Relaxed surfaces of Pd4Sb (I4/m)

Miller indices refer to the conventional cell with roughly a = 6.2 Å, c = 4.1 Å. A slab's termination, or an adsorbate's site, needn't be the most stable one. Unless it was free, the lattice is the bulk crystal's, which may come from another functional.

A (121) slab (16 Pd and 4 Sb atoms), relaxed in r2SCAN:
20
Lattice="4.8367 0 0 -2.112 7.1493 0 0 0 21.2581" pbc="T T F"
Sb 3.955 1.194 7.226
Pd 1.637 2.621 7.156
Pd -0.731 4.066 7.239
Pd 1.708 5.46 7.248
Pd -0.67 6.921 7.192
Pd 1.014 7.068 9.445
Pd 0.754 1.327 9.492
Pd 3.204 2.776 9.497
Sb 0.888 4.178 9.465
Pd -1.44 5.627 9.508
Pd 0.237 5.677 11.75
Pd 2.541 1.379 11.761
Pd 0.154 2.828 11.767
Pd 2.619 4.236 11.813
Sb -2.092 7.126 11.793
Pd 1.64 0.089 14.019
Sb 1.79 2.961 14.032
Pd 1.925 5.844 14.01
Pd 4.108 1.533 14.102
Pd -0.534 4.383 14.066

A (121) slab with H added as an adsorbate (1 H, 32 Pd and 8 Sb atoms), relaxed in r2SCAN with the first 20 atoms held:
41
Lattice="2.7247 7.1493 0 -9.6734 0 0 0 0 21.2581" pbc="T T F"
Pd -8.037 2.621 5.906
Pd -3.2 2.621 5.906
Pd -5.507 6.921 5.942
Pd -0.67 6.921 5.942
Sb -5.718 1.194 5.976
Sb -0.882 1.194 5.976
Pd -5.568 4.066 5.989
Pd -0.731 4.066 5.989
Pd -3.129 5.46 5.998
Pd 1.708 5.46 5.998
Pd -8.919 1.327 8.242
Pd -4.082 1.327 8.242
Pd -6.47 2.776 8.247
Pd -1.633 2.776 8.247
Sb -3.949 4.178 8.215
Sb 0.888 4.178 8.215
Pd -3.823 7.068 8.195
Pd 1.014 7.068 8.195
Pd -6.277 5.627 8.258
Pd -1.44 5.627 8.258
Pd -7.137 1.367 10.514
Pd -2.306 1.37 10.514
Pd -4.689 2.823 10.53
Pd 0.152 2.814 10.522
Pd -4.607 5.665 10.505
Pd 0.25 5.668 10.51
Sb -6.943 7.115 10.541
Sb -2.091 7.108 10.545
Pd -7.056 4.217 10.557
Pd -2.22 4.227 10.555
Pd -7.998 0.086 12.798
Pd -3.194 0.062 12.778
Pd -5.549 1.51 12.842
Sb -7.883 2.942 12.782
Sb -3.023 2.935 12.78
Pd -0.531 4.357 12.819
Pd -2.89 5.815 12.762
Pd 1.922 5.806 12.798
Pd -0.725 1.507 12.85
Pd -5.359 4.343 12.861
H -6.097 5.862 13.598

A (121) slab with H added as an adsorbate (1 H, 32 Pd and 8 Sb atoms), relaxed in r2SCAN with the first 20 atoms held:
41
Lattice="2.7247 7.1493 0 -9.6734 0 0 0 0 21.2581" pbc="T T F"
Pd -8.037 2.621 5.906
Pd -3.2 2.621 5.906
Pd -5.507 6.921 5.942
Pd -0.67 6.921 5.942
Sb -5.718 1.194 5.976
Sb -0.882 1.194 5.976
Pd -5.568 4.066 5.989
Pd -0.731 4.066 5.989
Pd -3.129 5.46 5.998
Pd 1.708 5.46 5.998
Pd -8.919 1.327 8.242
Pd -4.082 1.327 8.242
Pd -6.47 2.776 8.247
Pd -1.633 2.776 8.247
Sb -3.949 4.178 8.215
Sb 0.888 4.178 8.215
Pd -3.823 7.068 8.195
Pd 1.014 7.068 8.195
Pd -6.277 5.627 8.258
Pd -1.44 5.627 8.258
Pd -7.147 1.373 10.506
Pd -2.306 1.376 10.513
Pd -4.69 2.808 10.53
Pd 0.149 2.829 10.514
Pd -4.6 5.662 10.496
Pd 0.228 5.678 10.512
Sb -6.941 7.116 10.54
Sb -2.109 7.117 10.531
Pd -7.054 4.237 10.563
Pd -2.221 4.217 10.568
Pd -2.926 5.838 12.749
Pd -8.052 0.063 12.759
Pd -3.209 0.137 12.819
Pd -0.719 1.545 12.837
Sb -7.889 2.944 12.77
Sb -3.052 2.972 12.796
Pd -5.376 4.369 12.818
Pd 1.917 5.813 12.823
Pd -5.593 1.521 12.857
Pd -0.532 4.378 12.872
H 0.228 5.84 13.597

A (121) slab with S added as an adsorbate (32 Pd, 1 S and 8 Sb atoms), relaxed in r2SCAN with the first 20 atoms held:
41
Lattice="2.7247 7.1493 0 -9.6734 0 0 0 0 21.2581" pbc="T T F"
Pd -8.037 2.621 5.906
Pd -3.2 2.621 5.906
Pd -5.507 6.921 5.942
Pd -0.67 6.921 5.942
Sb -5.718 1.194 5.976
Sb -0.882 1.194 5.976
Pd -5.568 4.066 5.989
Pd -0.731 4.066 5.989
Pd -3.129 5.46 5.998
Pd 1.708 5.46 5.998
Pd -8.919 1.327 8.242
Pd -4.082 1.327 8.242
Pd -6.47 2.776 8.247
Pd -1.633 2.776 8.247
Sb -3.949 4.178 8.215
Sb 0.888 4.178 8.215
Pd -3.823 7.068 8.195
Pd 1.014 7.068 8.195
Pd -6.277 5.627 8.258
Pd -1.44 5.627 8.258
Pd -7.145 1.375 10.516
Pd -2.322 1.379 10.515
Pd -4.693 2.844 10.52
Pd 0.142 2.824 10.509
Pd -4.619 5.687 10.525
Pd 0.263 5.672 10.53
Sb -6.959 7.114 10.516
Pd -7.052 4.22 10.571
Pd -2.228 4.245 10.551
Sb -2.093 7.1 10.563
Pd -3.181 0.033 12.791
Pd -7.922 0.129 12.815
Pd -0.702 1.441 12.847
Pd -5.505 1.503 12.818
Sb -7.89 2.921 12.765
Sb -2.972 2.901 12.771
Pd -0.534 4.309 12.827
Pd -2.866 5.796 12.797
Pd 1.923 5.769 12.826
Pd -5.291 4.293 12.899
S -6.056 5.899 14.394

A (121) slab with S added as an adsorbate (32 Pd, 1 S and 8 Sb atoms), relaxed in r2SCAN with the first 20 atoms held:
41
Lattice="2.7247 7.1493 0 -9.6734 0 0 0 0 21.2581" pbc="T T F"
Pd -8.037 2.621 5.906
Pd -3.2 2.621 5.906
Pd -5.507 6.921 5.942
Pd -0.67 6.921 5.942
Sb -5.718 1.194 5.976
Sb -0.882 1.194 5.976
Pd -5.568 4.066 5.989
Pd -0.731 4.066 5.989
Pd -3.129 5.46 5.998
Pd 1.708 5.46 5.998
Pd -8.919 1.327 8.242
Pd -4.082 1.327 8.242
Pd -6.47 2.776 8.247
Pd -1.633 2.776 8.247
Sb -3.949 4.178 8.215
Sb 0.888 4.178 8.215
Pd -3.823 7.068 8.195
Pd 1.014 7.068 8.195
Pd -6.277 5.627 8.258
Pd -1.44 5.627 8.258
Pd -7.159 1.367 10.503
Pd -2.347 1.392 10.496
Pd -4.705 2.827 10.522
Pd 0.144 2.841 10.503
Pd -4.577 5.669 10.497
Pd 0.223 5.686 10.532
Sb -6.956 7.1 10.545
Sb -2.115 7.118 10.522
Pd -2.218 4.21 10.555
Pd -7.05 4.265 10.578
Sb -7.864 2.872 12.74
Pd -3.169 0.188 12.811
Pd -5.59 1.49 12.845
Pd -0.681 1.474 12.78
Sb -3.025 2.977 12.782
Pd -5.335 4.341 12.819
Pd -2.878 5.818 12.764
Pd -5.305 7.143 12.759
Pd -0.533 4.286 12.928
Pd 1.905 5.717 12.916
S 0.139 5.889 14.444

A (121) slab (32 Pd and 8 Sb atoms), relaxed in HSE06+D4 with the first 20 atoms held:
40
Lattice="2.7247 7.1493 0 -9.6734 0 0 0 0 21.2581" pbc="T T F"
Pd -8.037 2.621 5.906
Pd -3.2 2.621 5.906
Pd -5.507 6.921 5.942
Pd -0.67 6.921 5.942
Sb -5.718 1.194 5.976
Sb -0.882 1.194 5.976
Pd -5.568 4.066 5.989
Pd -0.731 4.066 5.989
Pd -3.129 5.46 5.998
Pd 1.708 5.46 5.998
Pd -8.919 1.327 8.242
Pd -4.082 1.327 8.242
Pd -6.47 2.776 8.247
Pd -1.633 2.776 8.247
Sb -3.949 4.178 8.215
Sb 0.888 4.178 8.215
Pd -3.823 7.068 8.195
Pd 1.014 7.068 8.195
Pd -6.277 5.627 8.258
Pd -1.44 5.627 8.258
Pd -4.605 5.664 10.447
Pd 0.232 5.664 10.447
Pd -7.113 1.363 10.456
Pd -2.276 1.363 10.456
Pd -4.685 2.807 10.456
Pd 0.151 2.807 10.456
Pd -7.06 4.242 10.49
Pd -2.223 4.242 10.49
Sb -6.927 7.114 10.477
Sb -2.09 7.114 10.477
Sb -7.893 2.944 12.594
Sb -3.056 2.944 12.594
Pd -8.06 0.102 12.661
Pd -3.223 0.102 12.661
Pd -5.377 4.346 12.744
Pd -0.54 4.346 12.744
Pd -2.92 5.825 12.662
Pd 1.916 5.825 12.662
Pd -5.583 1.537 12.781
Pd -0.746 1.537 12.781

A (121) slab with H added as an adsorbate (1 H, 32 Pd and 8 Sb atoms), relaxed in HSE06+D4 with the first 20 atoms held:
41
Lattice="2.7247 7.1493 0 -9.6734 0 0 0 0 21.2581" pbc="T T F"
Pd -8.037 2.621 5.906
Pd -3.2 2.621 5.906
Pd -5.507 6.921 5.942
Pd -0.67 6.921 5.942
Sb -5.718 1.194 5.976
Sb -0.882 1.194 5.976
Pd -5.568 4.066 5.989
Pd -0.731 4.066 5.989
Pd -3.129 5.46 5.998
Pd 1.708 5.46 5.998
Pd -8.919 1.327 8.242
Pd -4.082 1.327 8.242
Pd -6.47 2.776 8.247
Pd -1.633 2.776 8.247
Sb -3.949 4.178 8.215
Sb 0.888 4.178 8.215
Pd -3.823 7.068 8.195
Pd 1.014 7.068 8.195
Pd -6.277 5.627 8.258
Pd -1.44 5.627 8.258
Pd -7.105 1.361 10.462
Pd -2.283 1.352 10.462
Pd -4.668 2.816 10.46
Pd 0.171 2.802 10.461
Pd -7.035 4.233 10.495
Pd -2.197 4.237 10.494
Pd -4.583 5.658 10.454
Pd 0.264 5.656 10.462
Sb -6.928 7.105 10.474
Sb -2.073 7.098 10.484
Sb -7.852 2.911 12.607
Sb -2.98 2.894 12.6
Pd -3.174 0.044 12.686
Pd -7.974 0.065 12.685
Pd -2.864 5.775 12.687
Pd 1.955 5.776 12.708
Pd -5.517 1.493 12.76
Pd -0.694 1.475 12.769
Pd -5.326 4.299 12.788
Pd -0.499 4.305 12.77
H -6.059 5.817 13.416

A (121) slab with S added as an adsorbate (32 Pd, 1 S and 8 Sb atoms), relaxed in HSE06+D4 with the first 20 atoms held:
41
Lattice="2.7247 7.1493 0 -9.6734 0 0 0 0 21.2581" pbc="T T F"
Pd -8.037 2.621 5.906
Pd -3.2 2.621 5.906
Pd -5.507 6.921 5.942
Pd -0.67 6.921 5.942
Sb -5.718 1.194 5.976
Sb -0.882 1.194 5.976
Pd -5.568 4.066 5.989
Pd -0.731 4.066 5.989
Pd -3.129 5.46 5.998
Pd 1.708 5.46 5.998
Pd -8.919 1.327 8.242
Pd -4.082 1.327 8.242
Pd -6.47 2.776 8.247
Pd -1.633 2.776 8.247
Sb -3.949 4.178 8.215
Sb 0.888 4.178 8.215
Pd -3.823 7.068 8.195
Pd 1.014 7.068 8.195
Pd -6.277 5.627 8.258
Pd -1.44 5.627 8.258
Sb -6.96 7.111 10.447
Pd -7.124 1.37 10.464
Pd -2.315 1.362 10.466
Pd -4.685 2.831 10.466
Pd 0.151 2.814 10.459
Pd -7.039 4.234 10.499
Pd -2.218 4.257 10.496
Pd -4.606 5.682 10.466
Pd 0.267 5.663 10.483
Sb -2.092 7.084 10.502
Sb -7.878 2.915 12.606
Sb -2.948 2.886 12.606
Pd -3.199 0.035 12.698
Pd -7.925 0.121 12.694
Pd 1.935 5.745 12.727
Pd -2.871 5.773 12.733
Pd -0.696 1.406 12.777
Pd -5.51 1.499 12.752
Pd -5.277 4.265 12.814
Pd -0.525 4.265 12.782
S -6.038 5.877 14.234
